Relaxed structures from a DFT study of these cases:
- Si vacancy in TiSi2 (Fddd)
- Ti vacancy in TiSi2 (Fddd)
- interstitial Si in TiSi2 (Fddd)
- interstitial Ti in TiSi2 (Fddd)
- Ti on Si's site in TiSi2 (Fddd)
- Si on Ti's site in TiSi2 (Fddd)

They can include metastable forms and reference structures, such as a clean host or a free molecule. Learned potentials proposed many of the starting structures, and made any amorphous part.

A periodic cell (Si128Ti65), relaxed in r2SCAN:
193
Lattice="9.5576 8.2293 8.5228 -9.5576 -8.2293 8.5228 9.5576 -8.2293 -8.5228" pbc="T T T"
Si 8.336 -9.018 -6.411
Ti 8.206 -6.298 -6.409
Ti 10.155 -5.143 -5.327
Si 6.866 -7.14 -4.408
Si 7.145 -9.645 -4.257
Si 8.661 -5.987 -3.64
Si 3.606 -13.026 -2.17
Ti 6 -6.165 -2.153
Ti 3.592 -10.288 -2.145
Si 5.967 -8.971 -2.125
Si 3.584 -7.496 -2.13
Ti 10.742 -6.151 -2.139
Si 3.58 -4.84 -2.126
Si 13.168 -4.835 -2.113
Si 10.767 -3.412 -2.119
Si 5.921 -3.348 -2.132
Ti 3.577 -2.056 -2.128
Ti 13.15 -2.053 -2.124
Si 8.456 -7.693 -2.005
Si 8.204 -4.561 -1.918
Si 2.549 -13.955 -0.213
Si 2.297 -10.823 -0.126
Ti 0.01 -12.365 0.008
Ti 4.752 -12.351 0.023
Si 4.786 -9.545 -0.006
Ti 2.39 -8.211 0.005
Ti 7.16 -8.228 0.014
Si -0.001 -6.894 0.002
Si 4.785 -6.875 -0.011
Si 9.583 -6.856 0.022
Si 7.146 -5.49 0.039
Si 2.385 -5.446 0.002
Si 11.958 -5.45 0.001
Ti 0.003 -4.126 0.003
Ti 4.776 -4.113 0.004
Ti 9.583 -4.097 0.038
Si 2.384 -2.791 0.005
Si 7.163 -2.757 0.01
Si 11.953 -2.77 0.003
Si 4.779 -1.344 0.004
Si 9.567 -1.325 0.004
Si 14.33 -1.338 0.002
Ti 2.392 -0.045 -0.002
Ti 7.175 -0.002 -0.003
Si 2.091 -12.528 1.509
Si 15.381 0.654 2.033
Si -1.205 -11.676 2.123
Ti 6.037 -10.226 2.131
Si -1.198 -8.972 2.141
Si 3.607 -8.871 2.126
Si 8.391 -8.939 2.127
Si 1.196 -7.486 2.134
Si 5.986 -7.468 2.136
Ti -1.191 -6.184 2.132
Ti 8.37 -6.164 2.139
Ti 3.591 -6.146 2.128
Si 10.76 -4.851 2.137
Si 1.197 -4.83 2.132
Si 5.967 -4.809 2.142
Si -1.196 -3.424 2.136
Si 3.582 -3.384 2.131
Si 8.356 -3.387 2.135
Si 13.131 -3.411 2.129
Ti 10.742 -2.071 2.131
Ti 15.512 -2.09 2.127
Ti 1.187 -2.037 2.134
Ti 5.971 -2.047 2.136
Si 13.1 -0.757 2.119
Si 3.59 -0.725 2.132
Si 8.364 -0.72 2.133
Si 1.16 0.724 2.084
Si 5.999 0.722 2.144
Si 10.739 0.717 2.128
Ti 3.622 2.051 2.129
Ti 1.215 -10.249 2.157
Si 3.886 -11.376 2.278
Ti -0.02 -0.038 4.235
Ti -2.427 -12.338 4.263
Ti 2.546 -12.218 4.278
Si 0.034 -11.011 4.308
Si -2.395 -9.561 4.26
Si 2.416 -9.497 4.28
Si 7.21 -9.53 4.273
Ti 0.008 -8.249 4.258
Ti 4.798 -8.197 4.265
Ti 9.568 -8.216 4.262
Si -2.387 -6.903 4.261
Si 2.391 -6.863 4.256
Si 7.179 -6.876 4.263
Si -0.002 -5.457 4.26
Si 4.776 -5.432 4.262
Si 9.55 -5.435 4.255
Ti -2.397 -4.14 4.264
Ti 2.386 -4.103 4.26
Ti 7.165 -4.103 4.263
Ti 11.94 -4.122 4.253
Si -0.001 -2.801 4.258
Si 4.777 -2.764 4.261
Si 9.544 -2.774 4.259
Si 14.323 -2.819 4.256
Si 2.393 -1.314 4.251
Si 7.168 -1.33 4.265
Si 11.919 -1.348 4.265
Ti 14.273 -0.061 4.261
Ti 4.766 0.028 4.259
Ti 9.551 -0.002 4.265
Si 7.184 1.343 4.271
Si 11.928 1.322 4.257
Si 2.4 1.389 4.269
Si 4.827 2.811 4.264
Si 9.563 2.78 4.263
Si 14.289 2.771 4.258
Ti 7.199 4.124 4.276
Ti 11.942 4.112 4.263
Si 4.929 -10.94 4.359
Ti -1.197 -10.242 6.394
Si -3.584 -8.943 6.389
Si 1.196 -8.934 6.397
Si 5.98 -8.949 6.39
Si -5.968 -7.529 6.382
Si -1.189 -7.496 6.387
Si 3.568 -7.508 6.377
Si 8.357 -7.517 6.389
Ti -3.581 -6.174 6.388
Ti 1.191 -6.161 6.389
Ti 5.964 -6.171 6.38
Ti 10.727 -6.189 6.354
Si -1.19 -4.841 6.39
Si 3.576 -4.827 6.387
Si 8.352 -4.837 6.391
Si -3.59 -3.411 6.403
Si 1.195 -3.393 6.39
Si 5.966 -3.387 6.388
Si 10.727 -3.431 6.37
Ti -1.195 -2.076 6.387
Ti 8.357 -2.059 6.393
Ti 3.581 -2.046 6.387
Si 1.223 -0.729 6.381
Si 5.973 -0.717 6.389
Si 10.74 -0.717 6.397
Si 3.586 0.742 6.401
Si 8.363 0.719 6.397
Ti 5.985 2.054 6.401
Ti 10.756 2.052 6.395
Si 8.377 3.383 6.399
Si 6.023 4.809 6.437
Si 10.751 4.83 6.395
Ti 8.37 6.167 6.399
Ti 2.382 -8.225 8.516
Ti 7.16 -8.234 8.516
Si -4.727 -6.939 8.524
Si 0.001 -6.888 8.52
Si 4.729 -6.867 8.478
Si 9.543 -6.875 8.511
Si 7.142 -5.452 8.505
Si -2.386 -5.446 8.518
Si 2.375 -5.441 8.516
Ti -0.004 -4.109 8.52
Ti 4.767 -4.112 8.514
Si -2.39 -2.79 8.523
Si 2.389 -2.777 8.518
Si 7.166 -2.799 8.514
Si 0.012 -1.34 8.518
Si 4.78 -1.34 8.525
Si 9.529 -1.328 8.534
Ti 2.395 0.001 8.522
Ti 7.172 -0.011 8.528
Si 4.786 1.33 8.527
Si 7.176 2.77 8.528
Ti 4.789 4.113 8.535
Si 7.185 5.451 8.538
Si 9.556 6.877 8.518
Ti 3.554 -6.181 10.639
Si 3.568 -3.4 10.644
Ti -1.189 -6.169 10.652
Si 5.925 -4.868 10.651
Si -3.536 -4.829 10.657
Si 1.19 -4.837 10.652
Si -1.176 -3.379 10.658
Ti 1.202 -2.055 10.65
Ti 5.986 -2.086 10.656
Si 3.584 -0.728 10.65
Si 1.208 0.716 10.656
Si 5.975 0.706 10.654
Ti 3.587 2.045 10.652
Si 5.977 3.374 10.653
Si 0.013 -2.774 12.787
Si 4.753 -2.78 12.771
Si 2.389 -1.338 12.782
Ti 4.781 -0.011 12.779
Si 2.397 1.33 12.78
Si 4.785 2.752 12.773
Si 1.185 -0.732 14.91

A periodic cell (Si129Ti64), relaxed in r2SCAN:
193
Lattice="9.5576 8.2293 8.5228 -9.5576 -8.2293 8.5228 9.5576 -8.2293 -8.5228" pbc="T T T"
Si 8.349 -8.982 -6.396
Ti 8.292 -6.226 -6.381
Si 7.156 -9.59 -4.261
Si 7.098 -6.954 -4.255
Si 4.77 -5.452 -4.256
Si 9.373 -5.761 -4.048
Si 3.606 -13.022 -2.173
Ti 3.592 -10.288 -2.145
Si 5.972 -8.959 -2.13
Si 3.584 -7.505 -2.128
Si 8.357 -7.537 -2.119
Ti 5.97 -6.176 -2.123
Ti 10.775 -6.19 -2.097
Si 3.58 -4.84 -2.13
Si 8.338 -4.793 -2.09
Si 13.143 -4.832 -2.147
Si 5.969 -3.401 -2.143
Si 10.777 -3.429 -2.127
Ti 3.584 -2.064 -2.133
Ti 8.352 -2.059 -2.118
Ti 13.145 -2.049 -2.117
Si 2.571 -13.991 -0.214
Si 2.322 -10.844 -0.111
Si 0.009 -15.109 0.019
Ti 4.758 -12.352 0.015
Si 4.793 -9.551 -0.01
Ti 2.381 -8.216 0.003
Ti 7.165 -8.232 0.005
Si 4.779 -6.887 0.004
Si 9.551 -6.895 0.006
Si 2.386 -5.45 0.001
Si 7.162 -5.463 0.011
Si 11.952 -5.439 0.007
Ti -0.002 -4.113 0.002
Ti 4.78 -4.124 -0.003
Ti 9.562 -4.114 0.005
Ti 14.331 -4.11 -0.001
Si 2.389 -2.794 -0.001
Si 7.168 -2.792 0.004
Si 11.949 -2.773 0.004
Si 4.787 -1.361 -0.002
Si -0.002 -1.332 0.001
Si 9.561 -1.337 -0.001
Si 14.335 -1.333 0.004
Ti 2.397 -0.059 0.004
Ti 7.179 -0.014 -0.005
Ti 11.945 0 -0.001
Ti 16.723 0.005 0.005
Ti -0.009 -12.336 0.058
Si 2.136 -12.603 1.506
Si -1.474 -11.4 1.976
Ti 1.193 -10.234 2.13
Ti 6.019 -10.244 2.139
Si -1.219 -8.886 2.141
Si 3.605 -8.885 2.119
Si 8.38 -8.942 2.132
Si 1.193 -7.473 2.13
Si 5.986 -7.482 2.137
Ti -1.2 -6.161 2.128
Ti 3.585 -6.16 2.132
Ti 8.363 -6.169 2.133
Si 1.193 -4.822 2.13
Si 5.974 -4.827 2.134
Si 10.751 -4.841 2.13
Si -1.199 -3.4 2.136
Si 3.585 -3.4 2.125
Si 8.364 -3.393 2.13
Si 13.137 -3.393 2.13
Ti 1.193 -2.059 2.13
Ti 5.979 -2.061 2.128
Ti 10.751 -2.061 2.13
Ti 15.522 -2.061 2.132
Si 3.594 -0.753 2.134
Si 8.371 -0.726 2.13
Si 13.131 -0.726 2.131
Si 1.193 0.697 2.13
Si 6.007 0.704 2.138
Si 10.751 0.722 2.13
Si 15.494 0.704 2.122
Ti 3.652 2.003 2.118
Ti 8.37 2.057 2.129
Ti 13.131 2.057 2.131
Si 3.859 -11.398 2.284
Si 0.251 -12.603 2.754
Ti -2.373 -12.352 4.245
Ti 2.395 -12.336 4.203
Si 4.768 -2.766 4.245
Si 2.377 1.35 4.241
Si -2.407 -9.551 4.27
Si 2.427 -9.53 4.27
Si 7.196 -9.538 4.277
Ti 0.005 -8.216 4.257
Ti 4.791 -8.213 4.269
Ti 9.563 -8.219 4.266
Si -2.393 -6.887 4.256
Si 2.394 -6.877 4.262
Si 7.176 -6.884 4.268
Si -0.001 -5.45 4.26
Si 4.78 -5.445 4.262
Si 9.549 -5.439 4.253
Ti -2.395 -4.124 4.264
Ti 2.388 -4.113 4.259
Ti 7.17 -4.11 4.262
Ti 11.94 -4.114 4.255
Si -0.003 -2.794 4.262
Si 9.552 -2.773 4.257
Si 14.333 -2.792 4.256
Si 2.388 -1.332 4.259
Si 7.166 -1.333 4.256
Si 11.94 -1.337 4.261
Ti -0.012 -0.059 4.256
Ti 4.778 0.005 4.255
Ti 9.556 0 4.261
Ti 14.322 -0.014 4.266
Si 7.179 1.34 4.265
Si 11.942 1.331 4.261
Si 4.798 2.78 4.258
Si 9.561 2.781 4.262
Ti 7.184 4.118 4.273
Ti 11.947 4.113 4.261
Si 4.884 -10.968 4.364
Si 0.064 -10.844 4.371
Si -3.586 -8.959 6.39
Si 1.196 -8.948 6.396
Si 5.976 -8.946 6.403
Si -5.971 -7.537 6.38
Si -1.198 -7.505 6.388
Si 3.581 -7.504 6.395
Si 8.361 -7.507 6.4
Ti -3.584 -6.176 6.384
Ti 1.19 -6.174 6.391
Ti 5.968 -6.172 6.391
Ti 10.727 -6.19 6.358
Si -1.194 -4.84 6.391
Si 3.57 -4.841 6.388
Si 8.358 -4.832 6.408
Si -3.583 -3.401 6.403
Si 1.192 -3.399 6.391
Si 5.933 -3.417 6.352
Si 10.724 -3.429 6.387
Ti -1.198 -2.064 6.393
Ti 3.577 -2.059 6.382
Ti 8.356 -2.049 6.377
Si 1.196 -0.737 6.394
Si 5.968 -0.717 6.381
Si 10.747 -0.718 6.387
Si 3.582 0.722 6.383
Si 8.362 0.725 6.388
Ti 5.976 2.057 6.392
Ti 10.753 2.055 6.392
Si 8.373 3.389 6.395
Si 6.01 4.812 6.431
Si 10.752 4.831 6.393
Ti 8.367 6.171 6.401
Si 7.059 -2.739 8.42
Si -4.712 -6.954 8.515
Si 0.001 -6.898 8.522
Si 4.764 -6.889 8.518
Si -2.385 -5.452 8.516
Si 2.382 -5.448 8.521
Si 7.145 -5.45 8.525
Ti -0.004 -4.117 8.522
Ti 4.76 -4.111 8.51
Si -2.388 -2.791 8.526
Si 2.379 -2.775 8.518
Si -0.002 -1.34 8.522
Si 4.747 -1.309 8.506
Si 9.517 -1.3 8.513
Ti 2.38 0.01 8.517
Ti 7.153 0.016 8.514
Si 4.768 1.345 8.516
Si 9.55 1.352 8.521
Si 7.163 2.784 8.522
Si 7.175 5.463 8.538
Si 3.567 -3.386 10.646
Ti 5.925 -2.015 10.644
Si 5.958 0.747 10.646
Si 5.97 3.402 10.649
Si -3.547 -4.846 10.655
Si 1.193 -4.836 10.653
Si 5.933 -4.846 10.651
Si -1.182 -3.386 10.66
Ti 1.193 -2.055 10.653
Si 3.564 -0.713 10.651
Si 1.193 0.726 10.653
Ti 3.58 2.061 10.651
Si 0.007 -2.775 12.788
Si 4.774 -2.791 12.78
Si 2.388 -1.34 12.784
Ti 4.779 -0.003 12.778
Si 2.393 1.334 12.777
Si 4.782 2.766 12.772
Si 1.19 -0.737 14.912

A periodic cell (Si129Ti64), relaxed in r2SCAN:
193
Lattice="9.5576 8.2293 8.5228 -9.5576 -8.2293 8.5228 9.5576 -8.2293 -8.5228" pbc="T T T"
Si 8.36 -8.968 -6.394
Ti 8.352 -6.234 -6.389
Si 4.775 -11.002 -4.258
Si 7.164 -9.575 -4.268
Si 7.155 -6.927 -4.259
Si 9.556 -5.478 -4.263
Ti 7.097 -4.171 -4.274
Ti 12.015 -4.172 -4.251
Si 8.372 -4.825 -2.152
Si 3.573 -13.059 -2.125
Ti 3.579 -10.285 -2.131
Si 5.981 -8.941 -2.148
Si 3.583 -7.508 -2.137
Si 8.361 -7.507 -2.134
Ti 5.971 -6.17 -2.138
Ti 10.761 -6.234 -2.137
Si 13.209 -4.9 -2.125
Si 3.57 -4.834 -2.128
Si 5.951 -3.395 -2.135
Ti 3.565 -2.057 -2.12
Si 10.935 -3.707 -1.918
Si 2.388 -13.682 0.007
Si 2.391 -11.006 0.015
Si 0.025 -9.603 -0.006
Si 4.816 -9.591 -0.041
Ti 2.393 -8.223 -0.016
Ti 7.173 -8.233 -0.011
Si 4.782 -6.891 -0.013
Si 9.553 -6.911 0.001
Si 7.167 -5.452 -0.01
Si 11.95 -5.483 0.01
Si 2.387 -5.449 -0.005
Ti 4.774 -4.117 -0.002
Ti 9.532 -4.135 0.032
Si 2.376 -2.786 0.002
Si 7.164 -2.777 -0.018
Si 11.969 -2.738 0.04
Si 4.739 -1.362 0.038
Si 9.53 -1.374 0.003
Si 14.338 -1.346 -0.013
Ti 2.382 -0.004 0.008
Ti 7.162 0.006 0.013
Ti 11.955 -0.004 0.012
Ti 16.723 -0.01 -0.003
Si -1.379 -11.936 1.916
Si 3.69 -8.913 2.027
Si -1.129 -8.789 2.019
Si 1.182 -13.054 2.149
Si 3.604 -11.624 2.133
Ti 5.989 -10.286 2.118
Si 8.37 -8.949 2.124
Si 1.233 -7.475 2.12
Si 6.002 -7.483 2.113
Ti -1.189 -6.161 2.134
Ti 3.597 -6.158 2.12
Ti 8.369 -6.164 2.124
Si 1.2 -4.822 2.128
Si 5.982 -4.829 2.122
Si 10.756 -4.841 2.136
Si -1.195 -3.396 2.131
Si 3.586 -3.39 2.128
Si 8.355 -3.384 2.137
Si 13.145 -3.409 2.141
Ti 1.193 -2.059 2.131
Ti 5.976 -2.055 2.128
Ti 10.745 -2.059 2.135
Ti 15.526 -2.069 2.127
Si 3.574 -0.712 2.145
Si 8.357 -0.718 2.133
Si 13.139 -0.737 2.134
Si 1.193 0.723 2.131
Si 5.972 0.721 2.134
Si 10.746 0.718 2.129
Si 15.519 0.694 2.128
Ti 13.128 2.04 2.125
Ti 3.584 2.059 2.135
Ti 8.362 2.055 2.129
Ti 1.2 -10.281 2.187
Si -0.944 -10.548 3.637
Si 2.665 -9.343 4.107
Si -2.413 -6.831 4.249
Si 4.816 -11.02 4.258
Si 7.182 -9.561 4.253
Ti -0.001 -8.179 4.26
Ti 4.825 -8.19 4.251
Si 7.186 -6.887 4.258
Si 2.411 -6.83 4.271
Si -0.001 -5.418 4.26
Si 4.792 -5.427 4.253
Si 9.556 -5.449 4.26
Ti -2.394 -4.106 4.262
Ti 2.391 -4.105 4.258
Ti 7.169 -4.114 4.257
Ti 11.943 -4.114 4.263
Si -0.001 -2.767 4.26
Si 4.78 -2.772 4.255
Si 9.556 -2.786 4.26
Si 2.391 -1.346 4.266
Si 7.17 -1.339 4.26
Si 11.943 -1.339 4.26
Ti -0.001 -0.004 4.26
Ti 4.785 -0.006 4.262
Ti 9.556 -0.006 4.26
Ti 14.328 -0.006 4.258
Si 2.4 1.301 4.256
Si 7.176 1.329 4.26
Si 11.936 1.329 4.26
Si 4.813 2.759 4.252
Si 9.556 2.777 4.26
Si 14.299 2.759 4.268
Ti 7.176 4.111 4.261
Ti 11.937 4.111 4.259
Si -2.668 -9.344 4.414
Si 0.942 -10.549 4.883
Ti -1.202 -10.281 6.332
Ti 3.564 -10.297 6.375
Si 5.975 -8.965 6.387
Si -6.005 -7.483 6.407
Si -1.235 -7.475 6.4
Si 3.599 -7.496 6.4
Si 8.361 -7.515 6.391
Ti -3.599 -6.158 6.399
Ti 1.187 -6.161 6.387
Ti 5.971 -6.177 6.386
Ti 10.744 -6.164 6.396
Si -1.202 -4.823 6.392
Si 3.585 -4.832 6.386
Si 8.357 -4.84 6.384
Si -3.589 -3.391 6.392
Si 1.193 -3.396 6.39
Si 5.967 -3.409 6.379
Si 10.758 -3.384 6.383
Ti -1.196 -2.059 6.389
Ti 3.587 -2.069 6.393
Ti 8.367 -2.06 6.385
Si 1.195 -0.739 6.392
Si 5.974 -0.737 6.386
Si 10.755 -0.718 6.386
Si 3.593 0.694 6.392
Si 8.367 0.718 6.391
Ti 5.985 2.04 6.395
Ti 10.75 2.055 6.391
Si 8.364 3.386 6.391
Si 5.979 4.832 6.397
Si 10.746 4.836 6.392
Ti 8.359 6.167 6.391
Si -3.693 -8.913 6.494
Si 1.128 -8.789 6.5
Si -4.784 -6.892 8.532
Si -0.005 -6.893 8.526
Si 4.778 -6.904 8.52
Si 9.559 -6.911 8.519
Si 2.39 -5.45 8.518
Si 7.163 -5.482 8.51
Si -2.39 -5.449 8.525
Ti -4.776 -4.118 8.521
Ti 0.002 -4.12 8.521
Ti 4.776 -4.121 8.514
Ti 9.58 -4.135 8.488
Si -2.379 -2.786 8.518
Si 2.386 -2.786 8.521
Si 7.144 -2.738 8.48
Si 0 -1.344 8.52
Si 4.775 -1.346 8.533
Ti 2.39 -0.01 8.523
Ti 7.158 -0.004 8.508
Si 4.777 1.325 8.523
Si 9.56 1.337 8.517
Si 7.166 2.779 8.525
Ti 4.779 4.108 8.529
Ti 9.553 4.11 8.522
Si 7.169 5.444 8.522
Si 9.555 6.885 8.523
Si 5.904 -4.899 10.646
Si -3.573 -4.834 10.648
Si 3.576 -3.397 10.646
Si 5.956 0.733 10.643
Si 1.191 -4.843 10.652
Si -1.191 -3.394 10.651
Ti 1.195 -2.062 10.652
Ti 5.991 -2.068 10.668
Si 3.58 -0.736 10.656
Si 1.194 0.714 10.652
Ti 3.584 2.052 10.657
Si 5.97 3.397 10.657
Si -0.001 -2.781 12.783
Si 4.739 -2.791 12.785
Si 2.373 -1.332 12.79
Ti -0.001 0 12.783
Ti 4.73 0.04 12.792
Si 2.369 1.342 12.785
Si 4.763 2.802 12.79
Si 1.185 -0.72 14.918

A periodic cell (Si129Ti64), relaxed in r2SCAN:
193
Lattice="9.5576 8.2293 8.5228 -9.5576 -8.2293 8.5228 9.5576 -8.2293 -8.5228" pbc="T T T"
Si 8.306 -8.999 -6.407
Ti 8.369 -6.182 -6.35
Si 10.752 -6.172 -4.94
Si 7.132 -9.613 -4.255
Si 6.976 -7.058 -4.328
Si 8.84 -5.753 -3.81
Ti 10.752 -6.172 -2.177
Si 3.587 -13.057 -2.136
Ti 3.583 -10.285 -2.133
Si 5.95 -8.963 -2.123
Si 8.362 -7.578 -2.094
Si 3.579 -7.498 -2.132
Ti 5.967 -6.161 -2.128
Si 3.575 -4.833 -2.123
Si 13.142 -4.766 -2.094
Si 10.723 -3.403 -2.148
Si 5.914 -3.341 -2.117
Si 8.2 -4.602 -1.946
Si 2.409 -13.715 -0.015
Ti 4.784 -12.336 -0.014
Si 2.394 -10.989 -0.007
Si 0 -9.556 0.004
Si 4.776 -9.557 -0.002
Ti 2.389 -8.225 0.001
Ti 7.161 -8.225 0.002
Si 0.002 -6.895 0.003
Si 4.769 -6.89 -0.003
Si 9.565 -6.876 -0.007
Si 7.136 -5.488 0.044
Si 11.94 -5.468 -0.007
Si 2.387 -5.449 0.003
Ti 0.001 -4.119 0.001
Ti 4.774 -4.111 0.012
Ti 9.572 -4.099 0.03
Si 2.39 -2.788 0.004
Si 7.164 -2.758 0.013
Si 11.943 -2.781 -0.007
Si 4.775 -1.328 0.011
Si 9.561 -1.326 0.003
Si 14.334 -1.339 -0.01
Si 1.311 -12.795 1.967
Si 1.078 0.451 1.967
Si -1.194 -11.634 2.149
Si 3.641 -11.574 2.116
Ti 5.989 -10.269 2.122
Ti 1.203 -10.248 2.144
Si -1.196 -8.958 2.137
Si 3.592 -8.928 2.132
Si 8.371 -8.944 2.124
Si 1.196 -7.501 2.134
Si 5.977 -7.497 2.131
Ti -1.197 -6.179 2.132
Ti 3.586 -6.165 2.132
Ti 8.368 -6.168 2.133
Si 1.194 -4.843 2.134
Si 5.967 -4.821 2.147
Si 10.755 -4.842 2.139
Si -1.203 -3.416 2.132
Si 3.586 -3.386 2.137
Si 8.36 -3.39 2.138
Si 13.133 -3.4 2.124
Ti 1.187 -2.096 2.144
Ti 5.974 -2.052 2.138
Ti 10.75 -2.065 2.127
Ti 15.516 -2.075 2.122
Si 3.584 -0.71 2.149
Si 8.37 -0.716 2.129
Si 13.124 -0.741 2.12
Si 5.987 0.73 2.135
Si 10.751 0.72 2.127
Si 15.472 0.702 2.073
Ti 3.578 2.068 2.173
Si 4.971 2.943 4.195
Ti -2.455 -12.302 4.278
Ti 2.449 -12.277 4.252
Si -0.015 -10.985 4.263
Si 4.815 -10.96 4.268
Si -2.403 -9.539 4.264
Si 2.397 -9.53 4.267
Si 7.184 -9.546 4.256
Ti -4.784 -8.227 4.265
Ti -0.001 -8.23 4.264
Ti 4.785 -8.218 4.259
Ti 9.558 -8.225 4.261
Si -2.392 -6.889 4.268
Si 2.391 -6.879 4.259
Si 7.172 -6.887 4.26
Si -0.001 -5.464 4.259
Si 4.782 -5.455 4.268
Si 9.56 -5.448 4.263
Ti -2.396 -4.126 4.259
Ti 2.391 -4.114 4.264
Ti 7.173 -4.117 4.265
Ti 11.947 -4.118 4.261
Si -0.008 -2.814 4.267
Si 4.793 -2.805 4.264
Si 9.563 -2.783 4.262
Si 14.32 -2.798 4.256
Si 2.405 -1.359 4.263
Si 7.199 -1.349 4.259
Si 11.936 -1.341 4.26
Ti -0.059 -0.067 4.252
Ti 4.844 -0.042 4.278
Ti 9.564 -0.002 4.262
Ti 14.303 -0.026 4.255
Si 7.2 1.328 4.265
Si 11.938 1.331 4.257
Si 9.567 2.783 4.257
Si 14.305 2.787 4.265
Ti 11.941 4.116 4.262
Si 3.107 1.638 4.712
Ti -5.985 -10.272 6.4
Ti 3.584 -10.29 6.386
Ti -1.208 -10.244 6.395
Si 1.191 -8.953 6.393
Si -3.596 -8.932 6.399
Si 5.975 -8.949 6.386
Si -5.971 -7.493 6.386
Si -1.196 -7.497 6.394
Si 3.577 -7.517 6.382
Si 8.36 -7.516 6.387
Ti -3.587 -6.163 6.395
Ti 1.195 -6.172 6.391
Ti 5.977 -6.181 6.395
Ti 10.752 -6.172 6.389
Si 8.36 -4.851 6.386
Si -1.188 -4.827 6.382
Si 3.586 -4.847 6.394
Si -3.586 -3.395 6.386
Si 1.198 -3.391 6.393
Si 5.985 -3.412 6.399
Si 10.758 -3.393 6.39
Ti -1.195 -2.054 6.386
Ti 3.597 -2.1 6.395
Ti 8.374 -2.072 6.4
Si 6.033 -0.774 6.405
Si 1.224 -0.711 6.375
Si 10.754 -0.722 6.393
Si 8.372 0.718 6.4
Ti 5.98 2.046 6.395
Ti 10.752 2.057 6.394
Si 8.368 3.384 6.391
Si 5.997 4.848 6.4
Si 10.75 4.837 6.393
Ti 8.364 6.17 6.39
Si 3.747 0.488 6.577
Ti -7.148 -8.238 8.498
Ti -2.389 -8.224 8.525
Ti 2.387 -8.231 8.516
Ti 7.163 -8.237 8.509
Si -4.777 -6.886 8.538
Si 0.006 -6.893 8.52
Si 4.756 -6.886 8.501
Si 9.538 -6.858 8.508
Si -2.366 -5.458 8.501
Si 2.384 -5.451 8.52
Si 7.166 -5.458 8.538
Ti 0.002 -4.112 8.516
Ti 4.778 -4.12 8.525
Ti 9.538 -4.106 8.498
Si -2.387 -2.776 8.513
Si 2.386 -2.789 8.526
Si 7.172 -2.787 8.533
Si 4.783 -1.357 8.536
Si 0.004 -1.333 8.516
Ti 7.173 -0.004 8.535
Si 7.178 2.775 8.52
Ti 4.786 4.11 8.524
Si 7.171 5.443 8.521
Si 9.553 6.874 8.516
Ti 2.375 -0.015 8.553
Si 4.811 1.373 8.566
Ti -1.187 -6.168 10.647
Ti 3.576 -6.176 10.647
Si -3.525 -4.817 10.596
Si -1.177 -3.374 10.643
Ti 1.197 -2.05 10.65
Si 1.196 -4.835 10.65
Si 5.96 -4.845 10.658
Si 3.577 -3.399 10.652
Ti 5.973 -2.063 10.661
Si 3.587 -0.725 10.661
Si 1.192 0.727 10.662
Si 5.98 0.706 10.67
Ti 3.579 2.054 10.656
Si 5.97 3.382 10.654
Ti -2.356 -4.089 12.778
Si 0.011 -2.774 12.783
Si 4.748 -2.765 12.782
Si 2.384 -1.331 12.785
Si 2.387 1.333 12.786
Si 4.775 2.773 12.783
Si 1.189 -0.722 14.913
